Relaxed point defects in MgAlGaTe4 (I-4)

Each is one defect in a periodic cell, named by the atoms that it adds and removes. Nearby atoms may have rearranged, and its site needn't be the most stable one. Unless it was free, the lattice is the bulk crystal's, which may come from another functional.

One Te vacancy (Al8Ga8Mg8Te31, charge +2), relaxed in r2SCAN+rVV10:
55
Lattice="-12.3668 0 0 0 -12.3668 0 -6.1834 -6.1834 11.7655" pbc="T T T"
Al -3.133 -9.307 0.027
Mg -6.159 -6.143 0.014
Al -9.219 -3.129 0.031
Al -3.12 -3.141 0.027
Mg -6.102 -0.084 0.079
Te -1.683 -7.687 1.534
Te -7.872 -7.745 1.627
Te -10.657 -4.628 1.633
Te -7.845 -1.58 1.62
Te -4.477 -10.836 1.658
Te -4.502 -4.657 1.651
Te -1.72 -1.595 1.651
Ga -6.162 -9.308 2.972
Ga -12.339 -3.096 2.961
Ga -6.187 -3.12 2.962
Ga -12.796 -8.923 3.391
Te -10.819 -13.707 4.215
Te -7.779 -10.942 4.249
Te -4.684 -13.795 4.307
Te -13.943 -11 4.308
Te -10.82 -7.591 4.321
Te -4.657 -7.589 4.275
Te -13.882 -4.766 4.293
Te -7.722 -4.784 4.309
Mg -9.273 -15.408 5.836
Al -12.305 -12.37 5.909
Al -6.235 -12.365 5.857
Mg -9.258 -9.306 5.949
Mg -3.158 -9.264 5.918
Al -6.184 -6.19 5.891
Al -12.355 -6.121 5.926
Mg -3.093 -3.092 5.871
Te -13.775 -13.893 7.46
Te -7.598 -13.902 7.488
Te -10.953 -10.831 7.528
Te -4.839 -10.813 7.472
Te -13.752 -7.734 7.461
Te -7.587 -7.708 7.515
Te -10.935 -4.587 7.48
Te -4.769 -4.644 7.475
Ga -15.453 -12.309 8.728
Ga -15.463 -6.197 8.737
Ga -9.267 -12.381 8.843
Ga -9.278 -6.144 8.804
Te -13.82 -17.022 10.143
Te -16.957 -14.064 10.09
Te -13.92 -10.705 10.15
Te -7.73 -16.826 10.173
Te -10.812 -14.044 10.199
Te -7.739 -10.712 10.205
Te -16.884 -7.903 10.152
Te -10.766 -7.861 10.162
Al -14.973 -15.114 11.331
Mg -6.552 -6.61 11.383
Mg -18.45 -12.34 11.753

One Te vacancy (Al8Ga8Mg8Te31, charge -2), relaxed in r2SCAN+rVV10:
55
Lattice="-12.3668 0 0 0 -12.3668 0 -6.1834 -6.1834 11.7655" pbc="T T T"
Al -3.092 -9.226 0.032
Al -9.326 -3.043 0.019
Al -3.015 -3.016 0.014
Mg -12.391 -6.29 0.057
Mg -6.28 -6.22 0.055
Mg -11.698 -11.557 0.391
Te -8.004 -7.954 1.46
Te -1.498 -1.436 1.455
Te -4.54 -10.814 1.579
Te -10.712 -4.613 1.606
Te -4.502 -4.57 1.568
Te -7.834 -1.534 1.579
Te -1.671 -7.819 1.667
Ga -12.322 -9.855 2.607
Ga -6.263 -9.284 2.877
Ga -6.17 -3.068 2.948
Ga -12.39 -3.029 2.899
Te -10.974 -7.84 4.168
Te -4.71 -7.602 4.219
Te -7.724 -4.77 4.243
Te -4.657 -13.773 4.322
Te -10.877 -13.692 4.256
Te -7.755 -10.941 4.306
Te -13.853 -4.722 4.312
Te -14.089 -11.053 4.398
Mg -9.281 -15.405 5.801
Al -12.295 -6.282 5.79
Mg -15.433 -15.443 5.923
Al -12.461 -12.351 5.904
Al -6.202 -12.33 5.911
Mg -3.154 -9.261 5.857
Mg -9.322 -9.22 5.873
Al -6.186 -6.185 5.855
Te -13.781 -7.752 7.418
Te -10.848 -4.716 7.393
Te -7.613 -13.907 7.477
Te -10.956 -10.843 7.477
Te -4.823 -10.764 7.526
Te -7.566 -7.721 7.482
Te -4.736 -4.695 7.459
Te -13.796 -13.888 7.561
Ga -9.301 -12.373 8.843
Ga -15.38 -6.214 8.833
Ga -15.507 -12.327 8.856
Ga -9.153 -6.134 8.88
Te -13.827 -16.855 10.024
Te -10.738 -7.829 10.147
Te -16.952 -14.032 10.192
Te -10.842 -14.03 10.191
Te -7.746 -10.74 10.216
Te -13.96 -10.639 10.207
Te -7.666 -16.843 10.302
Te -17.016 -7.584 10.399
Al -15.707 -15.922 11.724
Mg -12.369 -6.16 11.686

One Te vacancy (Al8Ga8Mg8Te31, charge +1, atomic moments summing to 0.5 μB), relaxed in r2SCAN+rVV10:
55
Lattice="-12.3668 0 0 0 -12.3668 0 -6.1834 -6.1834 11.7655" pbc="T T T"
Al -3.11 -9.26 0.032
Mg -12.309 -6.19 0.002
Mg -6.135 -6.149 0.012
Al -3.119 -3.154 0.022
Al -9.21 -3.139 0.025
Mg -6.098 -0.085 0.094
Te -1.719 -7.656 1.501
Te -4.476 -10.817 1.636
Te -7.866 -7.741 1.617
Te -10.653 -4.643 1.606
Te -7.845 -1.589 1.625
Te -1.706 -1.6 1.623
Te -4.506 -4.645 1.668
Ga -12.318 -3.096 2.942
Ga -6.16 -9.308 2.966
Ga -6.186 -3.115 2.988
Ga -13.188 -8.561 3.854
Te -10.816 -13.732 4.237
Te -13.925 -11.088 4.239
Te -4.66 -13.789 4.304
Te -7.76 -10.938 4.266
Te -10.758 -7.581 4.272
Te -4.657 -7.621 4.305
Te -13.838 -4.767 4.291
Te -7.72 -4.798 4.315
Mg -3.075 -9.354 5.85
Mg -9.271 -15.427 5.851
Al -12.355 -12.375 5.884
Al -6.216 -12.366 5.863
Mg -9.281 -9.273 5.926
Al -12.268 -6.161 5.879
Al -6.178 -6.202 5.903
Mg -15.435 -3.102 5.864
Te -13.725 -7.744 7.436
Te -13.778 -13.914 7.485
Te -7.592 -13.905 7.484
Te -10.959 -10.839 7.494
Te -4.825 -10.802 7.463
Te -7.595 -7.704 7.533
Te -10.948 -4.58 7.494
Te -4.751 -4.65 7.472
Ga -15.458 -12.315 8.727
Ga -15.43 -6.217 8.71
Ga -9.281 -12.378 8.822
Ga -9.291 -6.131 8.81
Te -16.954 -14.064 10.098
Te -13.905 -10.712 10.146
Te -16.854 -7.91 10.134
Te -13.82 -17.039 10.152
Te -7.737 -16.821 10.167
Te -10.819 -14.047 10.172
Te -7.747 -10.716 10.184
Te -10.778 -7.866 10.167
Al -14.965 -15.116 11.323
Mg -6.572 -6.64 11.312

One Mg vacancy (Al8Ga8Mg7Te32, charge -2), relaxed in r2SCAN+rVV10:
55
Lattice="-12.3668 0 0 0 -12.3668 0 -6.1834 -6.1834 11.7655" pbc="T T T"
Al -9.306 -9.334 0.047
Mg -12.358 -6.181 -0.001
Al -3.057 -3.047 0.042
Te -10.846 -10.873 1.414
Te -1.52 -1.499 1.398
Te -4.504 -10.793 1.587
Te -7.859 -7.748 1.584
Te -1.68 -7.736 1.584
Te -10.671 -4.621 1.584
Te -4.498 -4.627 1.595
Te -7.845 -1.576 1.574
Ga -12.297 -9.299 2.842
Ga -12.432 -3.062 2.836
Ga -6.195 -9.291 2.922
Ga -6.175 -3.087 2.922
Te -10.861 -13.805 4.257
Te -4.636 -13.777 4.276
Te -7.736 -10.959 4.284
Te -13.872 -10.92 4.263
Te -10.84 -7.599 4.281
Te -4.677 -7.621 4.302
Te -13.881 -4.759 4.284
Te -7.696 -4.754 4.303
Al -12.367 -12.368 5.842
Al -6.186 -12.374 5.881
Mg -15.435 -9.277 5.88
Mg -9.267 -9.247 5.88
Al -12.36 -6.183 5.883
Al -6.18 -6.182 5.913
Mg -9.302 -3.088 5.874
Mg -3.09 -3.111 5.875
Te -13.79 -13.882 7.46
Te -7.589 -13.933 7.486
Te -10.927 -10.863 7.451
Te -4.772 -10.82 7.478
Te -13.786 -7.707 7.48
Te -7.611 -7.698 7.5
Te -10.934 -4.669 7.484
Te -4.735 -4.672 7.492
Ga -15.464 -12.359 8.831
Ga -9.264 -12.389 8.831
Ga -15.483 -6.245 8.918
Ga -9.234 -6.127 8.926
Te -13.917 -16.858 10.17
Te -10.796 -14.056 10.176
Te -16.965 -14.038 10.179
Te -13.936 -10.681 10.169
Te -7.763 -10.705 10.172
Te -10.81 -7.878 10.168
Te -17.069 -7.684 10.35
Te -7.661 -17.049 10.365
Al -9.206 -15.501 11.714
Al -15.521 -9.226 11.704
Mg -12.363 -12.364 11.756
Mg -12.357 -6.181 11.751

One Mg vacancy (Al8Ga8Mg7Te32, charge -1, atomic moments summing to 0.6 μB), relaxed in r2SCAN+rVV10:
55
Lattice="-12.3668 0 0 0 -12.3668 0 -6.1834 -6.1834 11.7655" pbc="T T T"
Al -9.297 -9.315 0.037
Al -3.078 -3.063 0.012
Te -10.831 -10.887 1.399
Te -1.512 -1.488 1.37
Te -4.505 -10.79 1.586
Te -7.859 -7.747 1.592
Te -1.687 -7.726 1.584
Te -10.668 -4.642 1.596
Te -4.488 -4.62 1.602
Te -7.848 -1.566 1.593
Ga -12.332 -9.316 2.827
Ga -12.396 -3.06 2.839
Ga -6.191 -9.284 2.935
Ga -6.168 -3.083 2.934
Te -10.85 -13.787 4.252
Te -4.615 -13.769 4.27
Te -7.732 -10.958 4.284
Te -13.888 -10.941 4.251
Te -10.87 -7.633 4.278
Te -4.669 -7.61 4.297
Te -7.693 -4.753 4.297
Te -13.883 -4.738 4.274
Al -12.37 -12.367 5.843
Al -6.174 -12.361 5.878
Mg -15.434 -9.274 5.867
Mg -9.269 -9.25 5.882
Al -12.372 -6.179 5.881
Al -6.185 -6.187 5.908
Mg -15.458 -3.105 5.892
Mg -9.293 -3.081 5.862
Te -10.935 -10.856 7.45
Te -13.778 -13.887 7.469
Te -7.584 -13.923 7.48
Te -4.758 -10.813 7.484
Te -13.816 -7.69 7.495
Te -7.602 -7.709 7.503
Te -10.918 -4.669 7.476
Te -4.762 -4.663 7.5
Ga -15.452 -12.36 8.83
Ga -9.27 -12.382 8.821
Ga -15.502 -6.204 8.936
Ga -9.243 -6.155 8.914
Te -13.912 -16.851 10.17
Te -10.794 -14.063 10.159
Te -16.965 -14.037 10.172
Te -13.926 -10.674 10.167
Te -7.754 -10.698 10.162
Te -10.83 -7.88 10.16
Te -7.667 -17.091 10.405
Te -17.08 -7.726 10.365
Al -9.22 -15.483 11.724
Al -15.491 -9.254 11.743
Mg -18.543 -12.368 11.758
Mg -12.354 -12.369 11.759
Mg -12.361 -6.18 11.758

One Ga vacancy (Al8Ga7Mg8Te32, charge -3), relaxed in r2SCAN+rVV10:
55
Lattice="-12.3668 0 0 0 -12.3668 0 -6.1834 -6.1834 11.7655" pbc="T T T"
Al -9.302 -9.411 0.041
Al -3.057 -9.135 0.045
Al -9.307 -3.077 0.001
Al -3.067 -3.111 -0.001
Mg -12.242 -12.255 0.09
Mg -0.125 -6.291 0.076
Te -4.527 -10.779 1.546
Te -7.829 -7.771 1.537
Te -10.726 -4.632 1.561
Te -4.471 -4.641 1.628
Te -7.883 -1.553 1.615
Te -1.638 -1.564 1.557
Te -10.695 -10.723 1.666
Te -1.657 -7.822 1.661
Ga -6.184 -9.276 2.929
Ga -6.187 -3.1 2.934
Ga -12.368 -3.097 2.953
Te -13.847 -10.957 4.213
Te -10.915 -7.575 4.231
Te -10.871 -13.801 4.332
Te -4.659 -13.76 4.264
Te -7.729 -10.906 4.32
Te -4.653 -7.635 4.324
Te -7.727 -4.79 4.268
Te -13.875 -4.738 4.351
Al -12.517 -12.339 5.831
Mg -15.346 -9.394 5.799
Mg -9.39 -9.137 5.794
Mg -15.452 -15.414 5.888
Al -6.177 -12.334 5.876
Al -12.235 -6.199 5.857
Al -6.201 -6.21 5.881
Mg -9.289 -3.117 5.88
Te -10.953 -10.85 7.396
Te -13.782 -7.7 7.429
Te -13.785 -13.916 7.541
Te -7.594 -13.894 7.454
Te -4.747 -10.825 7.482
Te -7.625 -7.723 7.493
Te -4.771 -4.656 7.453
Te -10.937 -4.625 7.543
Ga -9.307 -12.345 8.776
Ga -15.444 -6.209 8.791
Ga -15.479 -12.389 8.855
Ga -9.254 -6.157 8.864
Te -13.919 -16.887 10.111
Te -10.818 -14.025 10.122
Te -7.757 -16.875 10.236
Te -16.968 -14.036 10.234
Te -13.934 -10.681 10.192
Te -7.747 -10.718 10.154
Te -10.805 -7.862 10.194
Te -17.009 -7.838 10.165
Mg -12.4 -18.536 11.761
Mg -12.33 -12.368 11.762

One Ga vacancy (Al8Ga7Mg8Te32, charge -2, atomic moments summing to 0.6 μB), relaxed in r2SCAN+rVV10:
55
Lattice="-12.3668 0 0 0 -12.3668 0 -6.1834 -6.1834 11.7655" pbc="T T T"
Al -9.254 -9.371 0.002
Al -3.097 -9.172 0.015
Al -9.321 -3.104 0.021
Al -3.057 -3.083 0.021
Mg -12.261 -12.263 0.065
Mg -0.103 -6.283 0.065
Te -10.604 -10.785 1.58
Te -4.513 -10.793 1.587
Te -1.74 -7.764 1.591
Te -7.848 -7.748 1.573
Te -10.729 -4.66 1.617
Te -4.461 -4.644 1.617
Te -7.892 -1.553 1.602
Te -1.638 -1.527 1.605
Ga -6.185 -9.269 2.928
Ga -6.184 -3.099 2.887
Ga -12.369 -3.089 2.963
Te -13.531 -10.587 4.234
Te -11.233 -7.958 4.241
Te -10.86 -13.775 4.321
Te -4.666 -13.788 4.284
Te -7.723 -10.929 4.299
Te -4.657 -7.607 4.309
Te -13.882 -4.76 4.332
Te -7.717 -4.765 4.284
Mg -15.382 -9.317 5.823
Mg -9.357 -9.214 5.813
Mg -3.108 -15.462 5.893
Mg -9.267 -15.444 5.881
Al -12.418 -12.273 5.85
Al -6.187 -12.349 5.876
Al -12.336 -6.272 5.865
Al -6.195 -6.196 5.887
Te -13.809 -13.846 7.44
Te -4.734 -10.822 7.441
Te -10.919 -4.701 7.433
Te -7.582 -13.89 7.489
Te -10.912 -10.839 7.483
Te -13.824 -7.706 7.511
Te -7.637 -7.733 7.456
Te -4.786 -4.663 7.494
Ga -15.474 -12.361 8.848
Ga -9.279 -12.365 8.837
Ga -9.263 -6.184 8.85
Ga -15.469 -6.189 8.866
Te -13.873 -16.843 10.075
Te -10.85 -14.063 10.084
Te -7.775 -16.885 10.211
Te -16.956 -14.026 10.213
Te -13.933 -10.683 10.207
Te -7.731 -10.694 10.172
Te -17.031 -7.871 10.179
Te -10.806 -7.857 10.21
Mg -12.403 -18.513 11.764
Mg -12.324 -12.388 11.759

One Al vacancy (Al7Ga8Mg8Te32, charge -3), relaxed in r2SCAN+rVV10:
55
Lattice="-12.3668 0 0 0 -12.3668 0 -6.1834 -6.1834 11.7655" pbc="T T T"
Mg -6.174 -12.354 0
Al -9.318 -9.302 0.022
Mg -12.366 -6.182 0.004
Al -3.063 -3.085 0.024
Mg -12.376 -12.365 0.081
Te -4.467 -10.796 1.591
Te -7.821 -7.767 1.563
Te -1.695 -7.708 1.564
Te -10.655 -4.661 1.562
Te -4.549 -4.625 1.574
Te -7.875 -1.55 1.587
Te -1.638 -1.617 1.646
Te -10.73 -10.777 1.654
Ga -6.168 -9.298 2.95
Ga -6.197 -3.075 2.945
Ga -12.498 -9.277 3.047
Ga -12.243 -3.112 3.042
Te -4.65 -13.801 4.285
Te -7.72 -10.935 4.285
Te -10.827 -7.564 4.273
Te -4.656 -7.614 4.31
Te -13.912 -4.81 4.282
Te -7.722 -4.747 4.309
Te -11.027 -13.785 4.46
Te -13.73 -10.961 4.471
Mg -9.328 -15.363 5.823
Mg -15.424 -9.372 5.827
Mg -15.362 -15.418 5.934
Al -6.187 -12.372 5.88
Mg -9.34 -9.291 5.932
Al -12.368 -6.193 5.881
Al -6.185 -6.178 5.881
Te -13.792 -13.715 7.307
Te -10.935 -10.984 7.276
Te -7.571 -13.915 7.48
Te -4.812 -10.828 7.484
Te -13.789 -7.737 7.482
Te -7.597 -7.71 7.477
Te -4.742 -4.652 7.453
Te -10.945 -4.648 7.476
Ga -15.488 -12.504 8.729
Ga -9.268 -12.225 8.705
Ga -15.433 -6.181 8.81
Ga -9.299 -6.194 8.812
Te -10.764 -13.987 10.108
Te -13.988 -10.737 10.12
Te -7.765 -16.91 10.194
Te -13.928 -16.849 10.173
Te -17.041 -14.081 10.212
Te -7.713 -10.667 10.207
Te -10.807 -7.881 10.179
Te -16.978 -7.815 10.203
Al -9.289 -15.406 11.735
Mg -12.375 -12.368 11.683
Al -15.443 -9.304 11.746

One Al vacancy (Al7Ga8Mg8Te32, charge -2, atomic moments summing to 0.6 μB), relaxed in r2SCAN+rVV10:
55
Lattice="-12.3668 0 0 0 -12.3668 0 -6.1834 -6.1834 11.7655" pbc="T T T"
Mg -6.181 -12.362 0.005
Al -9.315 -9.287 0.011
Mg -0.005 -6.169 0.002
Al -3.068 -3.09 0.022
Mg -12.368 -12.359 0.06
Te -10.725 -10.774 1.643
Te -4.471 -10.8 1.599
Te -7.831 -7.759 1.564
Te -1.687 -7.721 1.575
Te -10.691 -4.617 1.597
Te -4.541 -4.623 1.582
Te -7.881 -1.566 1.596
Te -1.648 -1.586 1.641
Ga -6.177 -9.291 2.943
Ga -12.461 -9.268 3.045
Ga -6.196 -3.086 2.954
Ga -12.294 -3.068 3.071
Te -4.648 -13.8 4.287
Te -7.724 -10.945 4.281
Te -4.657 -7.611 4.296
Te -10.82 -7.55 4.277
Te -13.914 -4.787 4.293
Te -7.722 -4.773 4.3
Te -10.905 -13.746 4.423
Te -13.679 -10.969 4.503
Mg -3.065 -9.358 5.812
Mg -15.401 -15.43 5.948
Mg -9.299 -15.418 5.85
Al -6.184 -12.371 5.874
Mg -9.323 -9.282 5.911
Al -12.369 -6.186 5.885
Al -6.184 -6.188 5.886
Te -13.775 -13.764 7.316
Te -10.98 -10.972 7.273
Te -7.569 -13.918 7.477
Te -4.804 -10.822 7.47
Te -13.796 -7.732 7.471
Te -7.601 -7.722 7.481
Te -10.955 -4.65 7.489
Te -4.759 -4.661 7.475
Ga -15.462 -12.464 8.705
Ga -9.288 -12.284 8.694
Ga -15.442 -6.186 8.821
Ga -9.298 -6.2 8.817
Te -10.785 -14.004 10.113
Te -13.971 -10.729 10.124
Te -13.932 -16.857 10.175
Te -7.767 -16.908 10.188
Te -17.01 -14.04 10.192
Te -7.749 -10.684 10.176
Te -10.818 -7.897 10.17
Te -16.987 -7.831 10.195
Al -9.287 -15.414 11.739
Mg -12.373 -12.367 11.697
Al -15.455 -9.304 11.748

One interstitial Te atom (Al8Ga8Mg8Te33, charge -2), relaxed in r2SCAN+rVV10:
57
Lattice="-12.3668 0 0 0 -12.3668 0 -6.1834 -6.1834 11.7655" pbc="T T T"
Mg -6.334 -12.344 0.029
Mg -6.212 -6.047 0.005
Al -9.389 -3.048 0.003
Mg -12.346 -12.057 0.071
Mg -0.169 -6.323 0.094
Te -10.034 -11.178 1.38
Te -12.389 -9.253 1.426
Te -7.894 -7.666 1.536
Te -1.687 -1.447 1.514
Te -4.637 -10.74 1.564
Te -2.248 -7.435 1.606
Te -10.838 -4.594 1.558
Te -4.532 -4.496 1.597
Te -7.878 -1.653 1.647
Ga -6.264 -9.192 2.949
Ga -12.471 -3.026 2.921
Ga -6.202 -3.084 3.085
Ga -11.49 -10.073 3.874
Te -10.964 -13.72 4.292
Te -4.688 -13.653 4.293
Te -7.821 -4.766 4.306
Te -13.98 -4.665 4.325
Te -14.21 -11.079 4.391
Te -7.753 -10.824 4.388
Te -4.776 -7.539 4.372
Te -10.702 -7.246 4.394
Mg -9.353 -15.387 5.847
Mg -3.184 -15.362 5.908
Al -12.55 -12.317 5.898
Al -6.2 -12.246 5.931
Mg -3.159 -9.254 5.904
Mg -9.432 -9.137 5.915
Al -12.361 -6.046 5.893
Al -6.323 -6.157 5.966
Te -7.669 -13.82 7.45
Te -13.826 -7.638 7.418
Te -13.851 -13.905 7.542
Te -11.072 -10.785 7.495
Te -4.844 -4.601 7.491
Te -11.035 -4.477 7.514
Te -4.845 -10.729 7.58
Te -7.694 -7.673 7.6
Ga -15.501 -12.313 8.82
Ga -9.366 -12.289 8.808
Ga -15.496 -6.149 8.812
Ga -9.402 -6.072 8.817
Te -13.84 -16.846 10
Te -10.983 -13.927 10.076
Te -7.902 -16.783 10.17
Te -16.991 -13.974 10.177
Te -7.807 -10.684 10.191
Te -14.004 -10.6 10.174
Te -17.073 -7.751 10.195
Te -10.905 -7.78 10.177
Al -15.359 -15.462 11.648
Al -9.481 -15.314 11.721
Al -9.317 -9.177 11.729

One interstitial Te atom (Al8Ga8Mg8Te33, charge -1, atomic moments summing to 0.5 μB), relaxed in r2SCAN+rVV10:
57
Lattice="-12.3668 0 0 0 -12.3668 0 -6.1834 -6.1834 11.7655" pbc="T T T"
Mg -6.298 -12.347 0.047
Mg -0.176 -6.237 0.023
Al -9.379 -3.071 0.006
Mg -12.38 -12.072 0.096
Te -12.552 -9.102 1.299
Te -2.357 -7.321 1.484
Te -10.156 -11.114 1.565
Te -4.598 -10.741 1.589
Te -7.882 -7.667 1.581
Te -10.82 -4.625 1.57
Te -4.553 -4.502 1.585
Te -7.899 -1.63 1.636
Te -1.686 -1.462 1.554
Ga -12.439 -3.043 2.927
Ga -6.242 -9.204 2.966
Ga -6.215 -3.065 3.034
Ga -11.66 -9.824 3.667
Te -10.912 -13.752 4.303
Te -4.693 -13.685 4.299
Te -13.961 -4.715 4.291
Te -7.774 -4.745 4.328
Te -14.023 -11.011 4.381
Te -7.74 -10.856 4.381
Te -4.739 -7.545 4.371
Te -10.71 -7.373 4.424
Mg -9.319 -15.404 5.896
Mg -3.181 -15.419 5.875
Al -12.485 -12.398 5.928
Al -6.205 -12.287 5.939
Mg -3.128 -9.244 5.903
Al -12.401 -6.093 5.905
Mg -9.305 -9.169 5.981
Al -6.275 -6.152 5.97
Te -13.866 -13.94 7.509
Te -7.649 -13.834 7.502
Te -11.044 -10.795 7.451
Te -4.808 -10.754 7.537
Te -13.835 -7.649 7.469
Te -4.834 -4.59 7.515
Te -11.043 -4.53 7.496
Te -7.639 -7.659 7.618
Ga -15.476 -12.321 8.808
Ga -9.366 -12.293 8.814
Ga -15.507 -6.136 8.847
Ga -9.411 -6.111 8.816
Te -11.032 -13.939 10.008
Te -13.889 -16.837 10.1
Te -7.81 -10.632 10.139
Te -7.934 -16.802 10.165
Te -16.97 -13.955 10.182
Te -13.992 -10.601 10.158
Te -10.911 -7.804 10.181
Te -17.073 -7.737 10.241
Al -15.413 -15.445 11.741
Al -9.547 -15.317 11.668
Al -9.308 -9.174 11.736
Mg -12.412 -12.256 11.75

One interstitial Mg atom (Al8Ga8Mg9Te32, charge +2), relaxed in r2SCAN+rVV10:
57
Lattice="-12.3668 0 0 0 -12.3668 0 -6.1834 -6.1834 11.7655" pbc="T T T"
Te -1.498 -7.868 1.425
Te -4.687 -4.499 1.427
Te -10.664 -10.848 1.605
Te -4.484 -10.829 1.606
Te -7.882 -7.743 1.6
Te -10.662 -4.633 1.61
Te -7.886 -1.526 1.585
Te -1.692 -1.55 1.596
Ga -6.257 -9.362 2.857
Mg -3.095 -6.187 2.926
Ga -12.294 -3.015 2.86
Ga -12.28 -9.355 3.026
Ga -6.274 -3.007 3.019
Te -10.807 -13.761 4.279
Te -4.654 -13.754 4.276
Te -13.9 -10.976 4.279
Te -7.751 -10.97 4.286
Te -10.822 -7.581 4.279
Te -7.728 -4.78 4.279
Te -13.792 -4.605 4.449
Te -4.76 -7.769 4.45
Mg -9.284 -15.458 5.887
Al -12.354 -12.378 5.885
Al -6.2 -12.359 5.886
Mg -9.264 -9.268 5.891
Al -6.231 -6.12 5.949
Mg -3.166 -15.356 5.98
Mg -15.376 -9.373 5.987
Al -12.319 -6.248 5.951
Te -13.756 -13.889 7.508
Te -7.594 -13.911 7.478
Te -4.786 -10.851 7.499
Te -10.952 -10.828 7.469
Te -13.778 -7.72 7.525
Te -7.594 -7.718 7.498
Te -10.95 -4.65 7.489
Te -4.761 -4.649 7.51
Ga -15.463 -12.374 8.822
Ga -9.278 -12.37 8.787
Ga -9.279 -6.187 8.817
Ga -15.457 -6.181 8.87
Te -7.75 -16.88 10.146
Te -16.978 -14.064 10.149
Te -10.817 -14.043 10.136
Te -13.952 -10.672 10.14
Te -7.745 -10.688 10.133
Te -10.815 -7.854 10.146
Te -13.911 -16.861 10.17
Te -17.008 -7.862 10.172
Al -9.34 -15.513 11.69
Mg -12.471 -12.438 11.657
Mg -18.452 -12.286 11.66
Al -9.22 -9.22 11.686
Mg -6.187 -18.538 11.755
Al -15.467 -15.476 11.761
Al -15.459 -9.265 11.755
Mg -12.363 -6.187 11.751

One interstitial Mg atom (Al8Ga8Mg9Te32, charge +1, atomic moments summing to 0.5 μB), loosely relaxed in r2SCAN+rVV10:
57
Lattice="-12.3668 0 0 0 -12.3668 0 -6.1834 -6.1834 11.7655" pbc="T T T"
Te -1.502 -7.869 1.428
Te -4.674 -4.513 1.404
Te -10.643 -10.868 1.57
Te -4.484 -10.836 1.589
Te -7.889 -7.742 1.596
Te -10.659 -4.634 1.591
Te -7.905 -1.51 1.585
Te -1.7 -1.55 1.589
Ga -6.258 -9.368 2.867
Mg -3.091 -6.186 2.917
Ga -12.29 -3.014 2.871
Ga -6.27 -3.011 3.038
Ga -12.259 -9.376 3.053
Te -10.8 -13.744 4.294
Te -4.622 -13.711 4.274
Te -13.947 -11.004 4.287
Te -7.758 -10.976 4.306
Te -10.788 -7.539 4.28
Te -7.769 -4.808 4.29
Te -4.755 -7.754 4.454
Te -13.803 -4.609 4.462
Al -12.371 -12.372 5.884
Al -6.185 -12.36 5.886
Mg -9.274 -9.257 5.89
Al -12.306 -6.245 5.948
Al -6.244 -6.117 5.949
Mg -9.29 -3.099 5.889
Mg -3.178 -15.346 5.978
Mg -15.387 -9.379 5.986
Te -13.752 -13.899 7.511
Te -7.589 -13.919 7.465
Te -10.965 -10.82 7.47
Te -4.801 -10.838 7.515
Te -13.774 -7.726 7.505
Te -7.589 -7.729 7.501
Te -10.963 -4.638 7.507
Te -4.775 -4.641 7.511
Ga -15.463 -12.374 8.818
Ga -9.274 -12.368 8.784
Ga -9.276 -6.186 8.814
Ga -15.453 -6.182 8.867
Te -10.817 -14.045 10.138
Te -13.949 -10.671 10.144
Te -7.725 -10.682 10.122
Te -13.894 -16.853 10.154
Te -7.746 -16.878 10.15
Te -16.975 -14.064 10.155
Te -17.013 -7.869 10.166
Te -10.81 -7.851 10.154
Al -9.337 -15.507 11.694
Mg -12.468 -12.444 11.659
Mg -18.459 -12.291 11.663
Al -9.211 -9.235 11.682
Al -15.455 -15.486 11.752
Al -15.457 -9.255 11.756
Mg -12.374 -6.19 11.752
Mg -6.186 -6.18 11.752

One interstitial Ga atom (Al8Ga9Mg8Te32, charge +3), relaxed in r2SCAN+rVV10:
57
Lattice="-12.3668 0 0 0 -12.3668 0 -6.1834 -6.1834 11.7655" pbc="T T T"
Te -1.547 -7.743 1.458
Te -4.616 -4.539 1.451
Te -10.696 -10.768 1.594
Te -4.449 -10.777 1.584
Te -7.875 -7.681 1.597
Te -10.627 -4.621 1.603
Te -7.831 -1.51 1.568
Te -1.693 -1.523 1.584
Ga -6.22 -9.299 2.797
Ga -12.29 -3.007 2.795
Ga -3.082 -6.137 2.913
Ga -6.253 -2.977 3.043
Ga -12.288 -9.3 3.058
Te -4.625 -13.705 4.242
Te -10.832 -13.781 4.26
Te -13.907 -10.951 4.252
Te -7.696 -10.875 4.263
Te -10.819 -7.526 4.271
Te -7.705 -4.763 4.262
Te -4.662 -7.659 4.394
Te -13.847 -4.635 4.402
Mg -9.271 -15.44 5.875
Al -12.347 -12.347 5.857
Al -6.177 -12.311 5.854
Mg -9.24 -9.209 5.876
Mg -3.186 -15.305 5.977
Mg -15.322 -9.342 5.986
Al -12.326 -6.256 5.967
Al -6.189 -6.037 5.953
Te -7.568 -13.876 7.435
Te -10.937 -10.791 7.425
Te -13.748 -13.857 7.484
Te -4.77 -10.797 7.468
Te -7.548 -7.669 7.475
Te -10.959 -4.62 7.471
Te -4.746 -4.587 7.536
Te -13.764 -7.704 7.558
Ga -9.257 -12.334 8.73
Ga -15.451 -12.328 8.806
Ga -9.249 -6.142 8.804
Ga -15.449 -6.147 8.879
Te -7.73 -16.81 10.141
Te -16.979 -14.02 10.139
Te -10.804 -13.999 10.077
Te -7.718 -10.653 10.072
Te -13.926 -10.63 10.129
Te -10.779 -7.837 10.138
Te -13.911 -16.826 10.181
Te -16.998 -7.824 10.183
Mg -12.466 -12.437 11.615
Mg -18.432 -12.21 11.628
Mg -12.328 -18.517 11.731
Mg -6.19 -18.497 11.749
Al -9.355 -15.447 11.658
Al -15.44 -9.231 11.75
Al -9.163 -9.209 11.656
Al -15.461 -15.422 11.756
